Trigonal Nb3TiGe2Sn2 from first principles

Nb3TiGe2Sn2 was modelled from Nb3TiC2Sn2 (P3m1; itself a constructed crystal) by replacing C by Ge.

r2SCAN: meta-GGA DFT (our DFT code), gave the structure
HSE06: hybrid DFT (our DFT code), relaxed for itself
PBEsol: plane-wave DFT (our DFT code), relaxed for itself
PET-OMAD-S: machine-learned potential, relaxed for itself

Computing times, on virtual CPUs of a shared Intel Xeon server
Method | k-points | One run
r2SCAN (our DFT code) | 12×12×2 | 2.2 min on 1 CPU
PBEsol (our DFT code) | 12×12×2 | 88 s on 1 CPU
OFR2 (VASP) | 12×12×2 | not given
r2SCAN+SOC (our DFT code) | 12×12×2 | 2.1 min on 2 CPUs
HISS (our DFT code) | 10×10×2 | 2.2 min on 4 CPUs
HSE06 (our DFT code) | 10×10×2 | 2.3 min on 4 CPUs
PET-OMAD-S | n/a | under 1 s on 1 CPU
One run is the wall time to compute the 8-atom cell from scratch, at fixed geometry with those k-points, plus any analysis of its bands, orbitals and charges, which differs between methods.

HSE06 tends to make a metal's bands too wide and its moments too large, so a GGA is often nearer to measurement. The density of states is a broadened average over interpolated bands, and can be 20% or more from the value at the Fermi level itself.

The crystal is trigonal (P3m1). Its primitive cell in extended XYZ format, in Å:
8
Lattice="3.6936 0 0 -1.8468 3.1988 0 0 0 13.3219" pbc="T T T"
Ge 1.847 1.066 5.561
Ge 1.847 1.066 12.297
Ti 0 0 0.341
Nb 0 0 4.152
Nb 0 2.133 6.972
Nb 0 2.133 10.83
Sn 0 0 8.902
Sn 0 2.133 2.229

At 0 K, PBEsol finds no imaginary vibration at the zone centre.

Property | r2SCAN | HSE06 | PBEsol | PET-OMAD-S
Formation energy (eV/atom) | −0.216 | −0.231 | −0.229 | −0.247
Volume per atom (Å³) | 19.68 | 19.35 | 19.16 | 19.18
Bulk modulus (GPa) | 126 | n/a | 130 | 127
Density of states at E_F (states/eV per atom) | 0.47 | 0.40 | 0.49 | n/a
Shear modulus (GPa) | 52 | n/a | 53 | 67
Debye temperature from elasticity (K) | 324 | n/a | 326 | 366
Highest phonon at Γ (cm⁻¹) | n/a | n/a | 297 | 303

It has no band gap in r2SCAN, and the states at the Fermi level are mainly Nb d and Ti d. It has none in HISS or HSE06 either.